Relaxed structures from a DFT study of an O vacancy near the interface of amorphous Hf0.5Zr0.5O2 on amorphous SiO2

They can include metastable forms and reference structures, such as a clean host or a free molecule. Learned potentials proposed many of the starting structures, and made any amorphous part.

A reaction's end (HHf20O149Si35Zr20, charge +1), relaxed in r2SCAN:
225
Lattice="11 0 0 0 11 0 0 0 24.4819" pbc="T T T"
O 7.066 3.727 0.084
Hf 8.018 7.37 0.124
Si 8.013 2.403 0.195
Zr 3.282 10.754 0.266
O 0.767 8.683 0.468
O 1.204 3.308 0.568
O 7.045 1.284 0.943
Hf 4.312 7.582 0.941
O 9.32 2.825 1.102
Zr 10.625 4.676 1.169
O 6.226 7.994 1.221
O 1.571 0.265 1.316
Hf 10.789 10.29 1.257
O 9.058 8.758 1.361
O 8.689 5.918 1.536
Zr 7.286 10.113 1.471
O 3.988 0.865 1.905
O 9.094 0.178 1.998
O 3.372 9.241 1.955
Zr 2.252 2.14 2.082
O 0.643 5.94 2.333
O 4.234 3.342 2.499
O 3.426 6.692 2.528
Hf 5.699 1.937 2.72
O 0.253 1.665 3.019
O 7.401 3.017 3.003
O 0.227 9.107 2.961
O 5.861 10.793 2.95
Hf 9.285 1.935 3.109
O 9.817 4.176 3.248
Hf 7.871 4.999 3.212
Hf 1.683 7.668 3.306
O 7.55 9.101 3.277
Zr 9.356 8.241 3.381
O 1.748 3.628 3.452
Zr 3.728 10.469 3.561
Zr 3.924 5.002 3.679
O 5.937 5.466 3.663
O 2.581 1.049 3.973
O 8.203 0.617 4.366
Zr 0.373 5.04 4.394
O 8.347 6.64 4.369
O 10.938 7.147 4.485
O 2.726 8.79 4.611
O 5.369 1.685 4.666
O 2.191 6.025 4.697
Zr 6.73 10.073 4.861
Hf 1.142 2.043 4.997
O 10.006 2.379 5.217
O 9.234 9.099 5.301
O 4.727 10.158 5.272
O 3.912 3.891 5.41
O 7.617 4.399 5.455
O 6.176 8.155 5.516
O 0.307 0.205 5.609
Zr 6.513 6.187 5.732
O 4.458 6.315 5.662
O 1.278 3.897 5.891
Zr 9.236 0.384 6.079
O 10.174 5.331 6.111
Hf 4.168 8.369 6.226
Zr 9.806 7.351 6.286
Hf 4.473 2.173 6.372
O 2.452 1.614 6.644
Zr 9.041 3.647 6.613
Hf 2.78 5.175 6.652
O 7.323 10.651 6.738
O 8.039 6.759 7.133
Zr 0.924 10.121 7.134
O 8.419 1.829 7.223
O 0.503 8.069 7.168
O 2.838 9.656 7.425
O 4.884 0.547 7.608
O 5.953 2.867 7.644
O 3.247 6.979 7.635
O 9.891 10.314 7.749
O 3.453 3.686 8.005
O 5.123 8.729 8.006
O 0.047 3.021 8.128
O 1.269 5.535 8.099
O 5.838 5.718 8.155
Zr 6.8 0.937 8.269
Zr 1.871 2.231 8.554
O 8.813 4.24 8.565
O 0.994 0.401 8.676
Hf 1.653 7.457 8.835
Hf 7.807 6.038 9.03
Hf 4.046 10.31 9.033
Hf 5.165 3.985 9.252
Zr 10.841 4.629 9.297
O 9.809 6.51 9.333
Hf 4.881 7.311 9.418
O 3.37 1.282 9.603
O 8.42 1.13 9.725
O 0.427 8.943 9.696
O 6.074 10.462 9.693
Zr 10.164 10.777 9.741
O 3.183 8.454 9.765
O 6.914 7.584 9.875
O 3.922 5.609 10.121
O 5.902 2.256 10.199
O 6.898 4.613 10.261
O 1.465 3.582 10.396
O 1.145 6.311 10.588
Hf 8.001 2.908 10.664
O 9.065 9.288 10.726
O 9.861 3.694 10.984
Zr 10.406 7.686 11.012
O 10.954 0.957 11.071
H 3.959 3.57 11.092
Zr 7.056 9.352 11.096
O 5.103 8.287 11.368
O 3.895 10.565 11.362
Hf 4.225 1.605 11.472
Hf 2.523 5.113 11.544
Hf 0.31 2.631 11.967
O 8.956 6.636 12.007
Si 4.175 9.26 12.292
O 7.343 10.894 12.265
O 2.445 1.969 12.424
O 7.867 2.433 12.531
O 0.369 7.872 12.691
O 5.439 1.574 12.994
O 1.014 4.38 13.064
O 3.49 5.86 13.09
O 7.26 8.201 13.102
O 2.928 8.648 13.111
Si 7.009 1.196 13.154
Si 8.39 7.047 13.444
O 5.214 9.722 13.482
O 0.36 1.866 13.812
Si 1.905 1.444 13.912
O 2.092 10.871 14.019
O 7.705 5.858 14.287
Si 0.064 7.632 14.252
Si 6.151 8.66 14.259
O 9.654 4.176 14.354
O 9.457 7.801 14.415
Si 0.243 4.597 14.532
Si 4.318 6.018 14.47
O 5.342 7.297 14.505
Si 2.332 9.358 14.462
O 7.417 0.918 14.688
O 5.071 4.594 14.697
O 0.451 6.173 14.789
O 2.805 2.195 14.994
O 0.963 8.72 15.025
Si 8.405 4.748 15.251
O 7.016 9.386 15.416
O 3.411 9.296 15.66
O 7.224 3.789 15.844
O 3.453 6.27 15.834
O 0.714 3.876 15.893
Si 7.641 10.854 15.865
Si 5.606 3.899 16.071
O 9.194 10.911 16.349
O 4.944 2.447 16.388
Si 3.389 2.004 16.49
O 9.143 5.421 16.517
O 0.288 1.447 16.944
O 3.067 0.509 16.979
Si 3.353 9.941 17.145
O 6.823 0.287 17.18
Si 0.884 2.957 17.21
O 5.073 4.83 17.308
Si 4.183 6.2 17.293
O 2.487 2.926 17.473
O 5.273 7.373 17.543
Si 9.992 0.666 17.553
O 4.75 9.865 17.869
Si 8.908 5.719 18.081
O 2.351 9.071 18.063
O 9.137 1.819 18.344
O 7.572 6.543 18.261
Si 6.165 10.385 18.327
O 3.069 6.468 18.437
O 0.142 3.495 18.553
O 10.153 6.577 18.618
Si 6.417 7.529 18.682
O 7.008 9.039 18.657
O 10.356 10.578 18.7
O 8.694 4.349 18.901
Si 2.578 7.867 19.137
Si 9.68 3.114 19.17
O 5.98 0.272 19.641
O 1.193 7.59 19.849
Si 10.649 7.236 19.996
O 5.891 7.118 20.164
Si 9.892 10.215 20.213
O 3.622 8.359 20.292
O 9.864 8.609 20.361
O 8.424 10.78 20.572
Si 7.02 0.527 20.828
O 9.688 2.868 20.788
O 7.211 2.114 20.938
O 10.44 6.167 21.206
Si 4.713 7.557 21.188
O 10.938 10.916 21.241
Si 8.379 2.868 21.752
O 3.946 6.286 21.833
O 7.834 4.341 22.121
O 6.329 0 22.182
O 5.385 8.522 22.329
Si 0.446 0.336 22.705
O 1.015 1.873 22.713
O 1.051 7.495 22.669
O 5.214 4.221 22.79
Si 10.659 6.598 22.754
O 2.607 4.117 22.898
Si 3.892 5.144 22.996
O 1.741 10.277 23.038
Si 6.106 9.736 23.126
O 8.569 2.073 23.174
Si 6.703 4.639 23.252
O 9.431 7.475 23.267
Si 1.97 2.82 23.637
O 6.777 6.18 23.641
Si 1.609 8.663 23.599
O 10.778 5.368 23.817
O 10.436 0.024 23.899
O 7.483 9.336 23.893
O 3.186 8.599 23.988
O 3.08 1.817 24.282
O 3.94 5.909 24.418
O 5.248 10.253 24.427

A reaction's end (HHf20O149Si35Zr20, charge +1), relaxed in r2SCAN:
225
Lattice="11 0 0 0 11 0 0 0 24.4819" pbc="T T T"
O 7.051 3.727 0.085
Hf 8.015 7.367 0.13
Si 8 2.404 0.198
Zr 3.288 10.757 0.255
O 0.755 8.698 0.486
O 1.195 3.308 0.567
O 7.028 1.287 0.947
Hf 4.303 7.586 0.938
O 9.303 2.826 1.109
Zr 10.616 4.67 1.179
O 6.218 7.994 1.22
O 1.581 0.261 1.306
Hf 10.785 10.311 1.289
O 9.048 8.757 1.369
Zr 7.271 10.107 1.47
O 8.686 5.92 1.552
O 3.987 0.871 1.898
O 3.385 9.249 1.948
O 9.062 0.172 2.002
Zr 2.24 2.129 2.068
O 0.639 5.924 2.35
O 4.213 3.351 2.506
O 3.411 6.695 2.526
Hf 5.682 1.941 2.719
O 0.218 1.6 2.994
O 7.384 3.018 3.011
O 0.214 9.102 2.977
O 5.847 10.792 2.958
Hf 9.26 1.926 3.116
Hf 7.87 4.995 3.228
O 9.808 4.166 3.257
Hf 1.656 7.653 3.313
O 7.53 9.096 3.28
Zr 9.333 8.234 3.386
O 1.681 3.578 3.46
Zr 3.727 10.463 3.558
Zr 3.943 5.021 3.674
O 5.936 5.478 3.663
O 2.556 1.023 3.942
O 8.191 0.608 4.376
Zr 0.361 5.013 4.418
O 8.334 6.64 4.381
O 10.925 7.132 4.491
O 2.735 8.771 4.606
O 5.356 1.686 4.664
O 2.18 6 4.7
Zr 6.708 10.078 4.862
Hf 1.121 2.009 4.969
O 10 2.37 5.215
O 9.209 9.094 5.304
O 4.704 10.183 5.302
O 3.93 3.902 5.403
O 7.615 4.404 5.469
O 6.153 8.163 5.523
O 0.295 0.169 5.616
O 4.446 6.328 5.641
Zr 6.508 6.19 5.75
O 1.296 3.855 5.913
Zr 9.228 0.353 6.084
O 10.168 5.321 6.128
Hf 4.151 8.375 6.224
Zr 9.808 7.354 6.297
Hf 4.478 2.192 6.377
O 2.45 1.6 6.596
Zr 9.036 3.635 6.643
Hf 2.795 5.188 6.631
O 7.262 10.684 6.737
O 8.031 6.774 7.129
O 8.449 1.805 7.241
O 0.515 8.049 7.163
Zr 0.912 10.112 7.167
O 2.83 9.665 7.464
O 5.974 2.86 7.638
O 3.253 6.98 7.629
O 9.844 10.244 7.748
O 4.791 0.633 7.751
O 3.462 3.647 7.976
O 5.125 8.725 8.017
O 10.953 3.09 8.079
O 1.286 5.506 8.076
O 5.826 5.766 8.139
Zr 6.798 0.961 8.283
Zr 1.76 2.365 8.396
O 0.848 0.535 8.578
O 8.772 4.243 8.596
Hf 1.667 7.441 8.841
Hf 7.778 6.04 9.014
Hf 4.127 10.237 9.059
Hf 5.12 3.978 9.306
Zr 10.825 4.699 9.321
O 9.781 6.544 9.304
Hf 4.892 7.286 9.434
O 6.158 10.43 9.645
O 3.008 1.144 9.741
O 8.426 1.168 9.734
O 0.458 8.98 9.661
Zr 10.131 10.812 9.723
O 3.191 8.433 9.78
O 6.919 7.571 9.906
O 3.91 5.617 10.107
O 5.846 2.2 10.183
H 2.296 0.741 10.275
O 1.388 3.565 10.347
O 6.853 4.612 10.274
O 1.103 6.277 10.532
Hf 7.999 2.949 10.656
O 9.091 9.312 10.737
O 9.837 3.706 10.987
Zr 10.445 7.701 10.995
O 0.043 0.917 11.055
Zr 7.087 9.354 11.098
O 3.984 10.64 11.346
O 5.122 8.338 11.358
Hf 4.287 1.774 11.545
Hf 2.616 4.979 11.537
Hf 0.282 2.627 11.956
O 8.988 6.66 11.999
O 7.278 10.938 12.238
Si 4.212 9.326 12.286
O 2.43 1.989 12.421
O 7.895 2.444 12.522
O 0.398 7.891 12.672
O 5.461 1.699 13.07
O 1.014 4.339 13.059
O 3.516 5.827 13.075
O 7.283 8.221 13.102
O 2.954 8.7 13.079
Si 7.02 1.231 13.166
Si 8.417 7.063 13.437
O 5.235 9.751 13.502
O 0.336 1.849 13.8
Si 1.888 1.456 13.909
O 2.092 10.887 14.024
Si 0.094 7.629 14.231
O 7.724 5.874 14.276
Si 6.165 8.667 14.258
O 9.656 4.178 14.352
O 9.489 7.811 14.404
Si 2.353 9.372 14.447
Si 0.249 4.587 14.519
Si 4.335 6.016 14.453
O 5.351 7.303 14.479
O 7.458 0.907 14.679
O 5.097 4.601 14.696
O 0.47 6.165 14.758
O 2.79 2.211 14.989
O 0.998 8.709 15.011
Si 8.413 4.761 15.247
O 7.034 9.379 15.421
O 3.429 9.306 15.649
O 7.236 3.798 15.845
O 3.471 6.275 15.819
O 0.706 3.877 15.893
Si 7.656 10.848 15.868
Si 5.617 3.905 16.07
O 4.944 2.455 16.377
O 9.201 10.9 16.369
Si 3.389 2.015 16.48
O 9.146 5.442 16.513
O 0.292 1.447 16.948
O 3.075 0.517 16.967
Si 3.357 9.948 17.135
O 6.816 0.292 17.165
Si 0.885 2.96 17.211
O 5.08 4.834 17.307
Si 4.195 6.208 17.28
O 2.488 2.932 17.471
O 5.292 7.375 17.529
Si 10.002 0.664 17.566
O 4.747 9.866 17.874
O 2.349 9.079 18.05
Si 8.916 5.723 18.08
O 7.589 6.556 18.279
Si 6.163 10.393 18.319
O 9.142 1.813 18.354
O 3.079 6.482 18.422
O 0.144 3.494 18.557
O 10.168 6.567 18.623
Si 6.423 7.537 18.679
O 7.01 9.05 18.652
O 10.373 10.581 18.715
O 8.694 4.347 18.888
Si 2.581 7.877 19.126
Si 9.681 3.115 19.172
O 5.982 0.284 19.631
O 1.201 7.593 19.848
Si 10.658 7.233 20
O 5.888 7.128 20.158
Si 9.891 10.211 20.221
O 3.622 8.369 20.283
O 9.868 8.604 20.362
O 8.42 10.775 20.566
Si 7.02 0.527 20.822
O 9.684 2.878 20.791
O 7.211 2.113 20.94
O 10.451 6.166 21.212
Si 4.707 7.562 21.18
O 10.922 10.912 21.264
Si 8.374 2.872 21.755
O 3.939 6.29 21.824
O 7.825 4.343 22.124
O 6.327 10.994 22.173
O 5.378 8.52 22.331
Si 0.434 0.341 22.722
O 1.004 1.877 22.715
O 1.042 7.502 22.686
O 5.204 4.227 22.788
Si 10.655 6.598 22.761
O 2.596 4.123 22.894
Si 3.881 5.151 22.99
O 1.73 10.283 23.049
Si 6.107 9.732 23.121
O 8.561 2.077 23.179
Si 6.693 4.641 23.254
O 9.421 7.471 23.267
Si 1.962 2.826 23.634
O 6.769 6.18 23.649
Si 1.594 8.673 23.616
O 10.77 5.371 23.831
O 10.432 0.037 23.927
O 7.482 9.331 23.89
O 3.175 8.605 23.991
O 3.075 1.824 24.278
O 3.928 5.915 24.412
O 5.253 10.254 24.423

A reaction's end (HHf20O149Si35Zr20, charge +1), relaxed in HSE06:
225
Lattice="11 0 0 0 11 0 0 0 24.4819" pbc="T T T"
O 7.041 3.684 0.111
Hf 8.011 7.352 0.148
Si 7.999 2.371 0.22
Zr 3.286 10.749 0.279
O 0.75 8.677 0.485
O 1.188 3.281 0.59
Hf 4.306 7.58 0.935
O 7.035 1.25 0.962
O 9.305 2.796 1.121
Zr 10.607 4.656 1.17
O 6.22 8.005 1.233
O 1.569 0.24 1.331
Hf 10.785 10.279 1.29
O 9.028 8.723 1.404
O 8.693 5.856 1.523
Zr 7.272 10.087 1.496
O 3.96 0.863 1.933
O 3.413 9.255 1.937
O 9.067 0.139 2.01
Zr 2.204 2.095 2.118
O 0.633 5.885 2.342
O 4.207 3.348 2.533
O 3.416 6.676 2.51
Hf 5.666 1.928 2.736
O 7.382 2.99 3.021
O 0.213 9.071 2.977
O 5.847 10.782 2.957
O 0.216 1.549 3.056
Hf 9.266 1.891 3.128
Hf 7.883 4.962 3.214
O 9.808 4.134 3.256
Hf 1.663 7.619 3.313
O 7.544 9.113 3.317
Zr 9.343 8.255 3.434
O 1.651 3.54 3.464
Zr 3.714 10.448 3.565
Zr 3.957 5.015 3.684
O 5.949 5.467 3.668
O 2.553 1.009 4.005
O 8.332 6.637 4.345
O 8.207 0.582 4.396
Zr 0.374 4.983 4.385
O 10.927 7.103 4.486
O 2.763 8.74 4.567
O 5.333 1.661 4.67
O 2.186 5.986 4.67
Zr 6.703 10.084 4.873
Hf 1.122 1.988 5.056
O 9.992 2.347 5.241
O 4.705 10.143 5.269
O 3.893 3.883 5.383
O 9.26 9.066 5.354
O 7.628 4.403 5.46
O 6.162 8.16 5.533
O 4.463 6.308 5.64
Zr 6.523 6.202 5.698
O 0.297 0.179 5.78
O 1.274 3.877 5.883
Zr 9.222 0.358 6.12
O 10.166 5.29 6.098
Hf 4.153 8.363 6.221
Zr 9.843 7.306 6.289
Hf 4.423 2.167 6.374
Zr 9.038 3.629 6.608
Hf 2.767 5.166 6.63
O 2.422 1.621 6.71
O 7.32 10.628 6.737
O 8.052 6.726 7.102
O 8.353 1.836 7.176
O 0.467 8.105 7.187
Zr 0.838 10.15 7.376
O 2.772 9.647 7.474
O 4.884 0.521 7.58
O 5.91 2.855 7.616
O 3.26 6.972 7.623
O 9.836 10.445 7.894
O 3.448 3.706 7.976
O 1.241 5.58 8.035
O 5.098 8.739 8.012
O 0.032 3.032 8.117
O 5.83 5.73 8.146
Zr 6.772 0.939 8.235
Zr 1.87 2.274 8.648
O 8.742 4.163 8.613
Hf 1.674 7.454 8.819
O 0.963 0.467 8.924
Hf 7.805 6.051 9.001
Hf 4.047 10.305 9.023
Hf 5.141 3.995 9.216
Zr 10.892 4.623 9.299
O 9.805 6.495 9.294
Hf 4.872 7.299 9.411
O 3.452 1.315 9.584
O 8.42 1.192 9.654
O 0.454 8.961 9.651
O 6.096 10.483 9.69
O 6.93 7.607 9.831
O 3.198 8.441 9.78
Zr 10.124 10.94 9.891
O 6.004 2.295 10.126
O 3.889 5.61 10.119
O 1.544 3.658 10.204
O 6.852 4.682 10.265
Hf 8.03 3.025 10.441
O 1.132 6.289 10.563
O 9.087 9.31 10.694
Zr 10.415 7.706 10.935
H 4.034 3.546 10.972
O 9.823 3.859 10.973
Zr 7.069 9.337 11.044
O 10.626 1.187 11.316
O 5.136 8.296 11.34
O 3.926 10.575 11.335
Hf 4.324 1.611 11.448
Hf 2.474 4.99 11.484
O 8.989 6.662 11.974
O 7.481 10.875 12.197
Si 4.195 9.265 12.253
O 2.705 2.083 12.475
O 8.228 2.367 12.461
Hf 10.343 2.656 12.571
O 0.367 7.917 12.616
O 5.697 1.692 12.87
Si 7.201 1.183 13.065
O 0.81 4.239 13.072
O 3.416 5.757 13.085
O 7.267 8.184 13.057
O 2.971 8.639 13.093
Si 8.425 7.069 13.403
O 5.253 9.737 13.428
Si 2.015 1.502 13.829
O 0.436 1.744 13.914
O 2.258 10.918 13.912
O 7.782 5.851 14.248
Si 0.081 7.69 14.173
Si 6.156 8.644 14.203
O 9.649 4.077 14.394
Si 4.292 6 14.419
O 5.325 7.285 14.417
O 9.477 7.846 14.368
Si 2.374 9.412 14.411
O 7.597 0.9 14.605
Si 0.257 4.631 14.572
O 5.082 4.601 14.682
O 0.432 6.212 14.719
O 0.98 8.786 14.933
O 2.788 2.231 15.029
Si 8.388 4.75 15.267
O 7.042 9.378 15.342
O 3.397 9.327 15.656
O 7.207 3.799 15.836
O 3.461 6.28 15.799
Si 7.676 10.833 15.812
O 0.698 3.949 15.952
Si 5.582 3.909 16.064
O 4.924 2.467 16.407
O 9.194 10.888 16.392
Si 3.367 2.02 16.51
O 9.152 5.419 16.509
O 0.255 1.486 16.947
O 3.054 0.525 16.999
O 6.77 0.281 17.058
Si 3.337 9.956 17.146
Si 0.87 2.977 17.242
O 5.069 4.851 17.29
Si 4.189 6.224 17.255
O 2.467 2.934 17.504
O 5.288 7.386 17.497
Si 9.992 0.676 17.576
O 4.731 9.874 17.879
Si 8.905 5.721 18.081
O 2.345 9.078 18.066
O 7.578 6.56 18.232
Si 6.165 10.403 18.257
O 9.12 1.816 18.36
O 3.082 6.49 18.4
O 0.12 3.496 18.584
O 10.148 6.563 18.632
Si 6.422 7.553 18.642
O 7.015 9.061 18.582
O 10.398 10.608 18.721
O 8.672 4.346 18.88
Si 2.582 7.867 19.128
Si 9.653 3.114 19.186
O 6.041 0.315 19.556
O 1.203 7.554 19.833
Si 10.658 7.227 20.004
O 5.897 7.159 20.125
Si 9.917 10.218 20.222
O 3.615 8.339 20.296
O 9.894 8.614 20.346
O 8.443 10.773 20.553
Si 7.032 0.503 20.794
O 9.65 2.879 20.799
O 7.197 2.084 20.971
O 10.442 6.173 21.22
Si 4.717 7.534 21.174
O 10.94 10.909 21.273
Si 8.354 2.851 21.78
O 3.972 6.237 21.791
O 6.316 10.911 22.101
O 7.806 4.318 22.153
O 5.381 8.463 22.347
Si 0.445 0.333 22.736
O 1.01 1.866 22.733
O 1.028 7.511 22.683
O 5.2 4.195 22.819
Si 10.651 6.596 22.772
O 2.602 4.099 22.918
Si 3.884 5.13 22.989
Si 6.099 9.701 23.112
O 1.736 10.277 23.066
O 8.555 2.057 23.197
Si 6.683 4.609 23.292
O 9.409 7.453 23.278
Si 1.593 8.668 23.621
Si 1.965 2.806 23.665
O 6.764 6.141 23.698
O 10.783 5.37 23.835
O 10.44 0.017 23.93
O 7.464 9.32 23.908
O 3.166 8.6 24.004
O 3.065 1.797 24.306
O 3.923 5.927 24.387
O 5.226 10.262 24.377

A reaction's end (HHf20O149Si35Zr20, charge +1), relaxed in HSE06:
225
Lattice="11 0 0 0 11 0 0 0 24.4819" pbc="T T T"
O 7.008 3.652 0.118
Si 7.972 2.341 0.22
Hf 8.015 7.324 0.167
Zr 3.303 10.737 0.235
O 0.726 8.707 0.514
O 1.188 3.246 0.58
Hf 4.303 7.572 0.915
O 7.006 1.224 0.964
O 9.286 2.756 1.113
Zr 10.595 4.611 1.159
O 1.615 0.217 1.304
O 6.22 7.988 1.251
O 9.005 8.676 1.444
Hf 10.8 10.325 1.368
O 8.698 5.801 1.511
Zr 7.252 10.04 1.513
O 3.974 0.844 1.899
O 3.427 9.232 1.906
O 9.014 0.1 2.02
Zr 2.216 2.056 2.085
O 0.636 5.817 2.337
O 4.184 3.326 2.541
O 3.414 6.658 2.489
Hf 5.656 1.898 2.713
O 0.165 1.364 3.008
O 7.365 2.966 3.009
O 0.212 9.042 3.005
O 5.829 10.752 2.954
Hf 9.241 1.845 3.135
Hf 7.892 4.926 3.208
O 9.797 4.08 3.253
Hf 1.641 7.56 3.31
O 1.543 3.415 3.448
O 7.541 9.107 3.372
Zr 9.336 8.242 3.467
Zr 3.703 10.396 3.537
O 5.966 5.475 3.642
Zr 3.998 5.024 3.669
O 2.542 0.955 3.947
O 8.331 6.61 4.342
O 8.212 0.552 4.424
Zr 0.375 4.896 4.386
O 10.921 7.03 4.48
O 2.763 8.68 4.543
O 2.188 5.907 4.64
O 5.392 1.623 4.666
Zr 6.665 10.104 4.89
Hf 1.118 1.895 5.026
O 10.005 2.303 5.222
O 4.665 10.13 5.266
O 3.943 3.867 5.358
O 7.616 4.372 5.446
O 9.328 9.024 5.406
O 6.149 8.164 5.549
O 4.46 6.301 5.607
Zr 6.523 6.21 5.676
O 0.327 0.126 5.878
O 1.31 3.785 5.876
Zr 9.25 0.286 6.138
O 10.183 5.207 6.112
Hf 4.136 8.352 6.236
Zr 9.864 7.226 6.301
Hf 4.506 2.168 6.362
O 2.499 1.578 6.62
Zr 9.006 3.577 6.598
Hf 2.791 5.129 6.6
O 7.327 10.595 6.746
O 8.043 6.688 7.07
O 8.4 1.777 7.19
O 0.509 7.958 7.198
O 2.777 9.668 7.463
Zr 0.804 9.991 7.465
O 4.909 0.511 7.584
O 5.964 2.828 7.633
O 3.254 6.925 7.611
O 3.473 3.668 7.938
O 1.287 5.43 8.047
O 5.086 8.717 8.029
O 9.81 10.422 7.968
Zr 6.792 0.915 8.242
O 0.024 2.978 8.155
O 5.804 5.764 8.154
Zr 1.898 2.211 8.446
O 8.735 4.144 8.614
O 0.973 0.438 8.918
Hf 1.708 7.31 8.892
Hf 7.761 6.038 8.972
Hf 4.052 10.297 9.028
O 9.77 6.486 9.214
Hf 5.091 3.982 9.276
Zr 10.841 4.632 9.287
Hf 4.877 7.28 9.436
O 3.41 1.317 9.54
O 0.496 8.875 9.586
O 8.441 1.218 9.69
O 6.138 10.47 9.67
O 6.953 7.606 9.84
O 3.197 8.407 9.779
Zr 10.134 0.036 9.914
O 3.865 5.576 10.149
O 5.999 2.278 10.152
O 1.435 3.438 10.312
O 6.833 4.686 10.267
Hf 8.014 3.053 10.456
O 1.033 6.154 10.498
O 9.156 9.372 10.717
H 1.02 2.663 10.758
Zr 10.425 7.662 10.889
O 9.793 3.903 11.011
Zr 7.118 9.351 11.025
O 10.732 1.389 11.277
O 5.159 8.352 11.325
O 3.93 10.63 11.283
Hf 4.333 1.743 11.389
Hf 2.718 4.674 11.614
O 8.951 6.694 11.943
Si 4.208 9.335 12.215
O 7.448 10.902 12.202
O 2.712 2.396 12.478
O 8.187 2.39 12.482
O 0.389 7.861 12.557
Hf 10.269 2.743 12.667
O 5.648 1.728 12.879
O 2.957 8.717 13.027
Si 7.145 1.204 13.075
O 0.767 4.251 13.149
O 3.494 5.701 13.121
O 7.256 8.222 13.057
Si 8.415 7.103 13.383
O 5.235 9.78 13.431
O 2.355 0.056 13.77
Si 2.033 1.637 13.796
O 0.44 1.759 13.893
Si 0.092 7.739 14.121
Si 6.148 8.695 14.2
O 7.776 5.894 14.254
O 9.488 7.885 14.315
Si 2.356 9.539 14.306
O 9.633 4.131 14.445
O 5.323 7.334 14.442
Si 4.332 6.022 14.463
O 7.561 0.94 14.616
Si 0.247 4.707 14.631
O 5.136 4.641 14.749
O 0.45 6.29 14.759
O 0.933 8.94 14.792
O 2.783 2.307 15.041
Si 8.372 4.817 15.304
O 7.036 9.425 15.345
O 3.32 9.411 15.592
O 3.476 6.295 15.829
Si 7.685 10.872 15.819
O 7.225 3.851 15.915
O 0.676 4.013 16.009
Si 5.596 3.933 16.131
O 4.927 2.485 16.431
O 9.217 10.933 16.367
Si 3.361 2.064 16.522
O 9.154 5.509 16.518
O 3.028 0.571 17.002
O 0.262 1.527 16.963
O 6.833 0.315 17.106
Si 3.321 9.998 17.095
Si 0.869 3.017 17.279
Si 4.176 6.231 17.298
O 5.046 4.853 17.358
O 2.47 2.981 17.521
O 5.282 7.383 17.544
Si 9.991 0.711 17.577
O 4.762 9.898 17.724
Si 8.928 5.771 18.1
O 2.373 9.112 18.054
Si 6.149 10.421 18.249
O 9.114 1.855 18.349
O 7.605 6.608 18.271
O 3.05 6.515 18.419
O 0.128 3.51 18.635
O 10.188 6.594 18.638
O 6.977 9.081 18.624
Si 6.419 7.563 18.681
O 10.382 10.642 18.73
O 8.689 4.386 18.878
Si 2.586 7.913 19.134
Si 9.645 3.138 19.199
O 5.955 0.309 19.561
O 1.203 7.654 19.859
Si 10.668 7.268 20.017
O 5.904 7.139 20.157
Si 9.874 10.238 20.222
O 3.645 8.365 20.287
O 9.858 8.632 20.345
O 8.389 10.789 20.505
Si 6.974 0.5 20.782
O 9.603 2.879 20.805
O 7.141 2.081 20.971
O 10.461 6.189 21.212
Si 4.71 7.527 21.184
O 10.859 10.916 21.313
Si 8.306 2.838 21.783
O 3.939 6.234 21.777
O 6.3 10.88 22.099
O 7.772 4.307 22.168
O 5.373 8.432 22.373
O 0.986 1.858 22.724
O 1.014 7.498 22.722
Si 0.406 0.33 22.765
O 5.173 4.194 22.819
Si 10.648 6.572 22.779
O 2.576 4.091 22.897
Si 3.853 5.126 22.976
Si 6.113 9.671 23.118
O 1.7 10.269 23.059
O 8.511 2.03 23.19
Si 6.653 4.596 23.311
O 9.395 7.413 23.282
Si 1.956 2.79 23.643
Si 1.56 8.674 23.646
O 6.736 6.122 23.738
O 10.777 5.331 23.825
O 7.477 9.289 23.908
O 10.437 0.042 23.995
O 3.145 8.604 23.993
O 3.072 1.783 24.262
O 3.885 5.923 24.372
O 5.244 10.224 24.389
